Crystal record: Mg2CdN2 (I4/mmm)

This crystal was derived from Mg2ZnN2 (I4/mmm; itself a constructed crystal) by replacing Zn by Cd.

How was it computed?
Structure relaxed by r2SCAN in our DFT code. Also run on that structure: RPA@r2SCAN (VASP). Relaxed separately: PBEsol (Quantum ESPRESSO) and the machine-learned potential PET-OMat-S.

Computing times, on virtual CPUs of a shared AMD EPYC server
Method | k-points | One run
r2SCAN (our DFT code) | 12×12×12 | 46 s on 1 CPU
r2SCAN (VASP) | 12×12×12 | not given
PBEsol (Quantum ESPRESSO) | 12×12×12 | not given
revTPSS (VASP) | 12×12×12 | not given
r2SCAN-L (VASP) | 12×12×12 | not given
HSE06 (our DFT code) | 11×11×11 | 77 s on 8 CPUs
RPA@r2SCAN (VASP) | n/a | not given
PET-OMat-S | n/a | under 1 s on 1 CPU
One run is the wall time to compute the 5-atom cell from scratch, at fixed geometry with those k-points, plus any analysis of its bands, orbitals and charges, which differs between methods. The RPA's time for a cell covers about twenty starts of its program, on the primitive cell and several k-meshes, which count as one run.

The RPA's numerical error is about 5 meV per atom in a crystal with a clear gap and 15 in one without, or at times three times that, so it doesn't resolve smaller differences. The density of states is a broadened average over interpolated bands, and can be 20% or more from the value at the Fermi level itself.

Where are the atoms?
The crystal is tetragonal, I4/mmm (No. 139), with a = 3.135 Å, c = 13.116 Å. Its sites are N 4e (0, 0, 0.1575); Mg 4e (0, 0, 0.3220); Cd 2a (0, 0, 0).

What does the calculation predict?
Property | r2SCAN | PBEsol | RPA@r2SCAN | PET-OMat-S
Formation energy (eV/atom) | −0.413 | −0.371 | −0.378 | −0.328
Volume per atom (Å³) | 12.89 | 12.81 | n/a | 13.27
Bulk modulus (GPa) | n/a | n/a | n/a | 98
Density of states at E_F (states/eV per atom) | 0.14 | 0.23 | n/a | n/a
Highest phonon at Γ (cm⁻¹) | 639 | 612 | n/a | 610

It has no band gap in r2SCAN, and the states at the Fermi level are mainly N p.

What is known of its stability?
At 0 K, r2SCAN finds no imaginary vibration at the zone centre.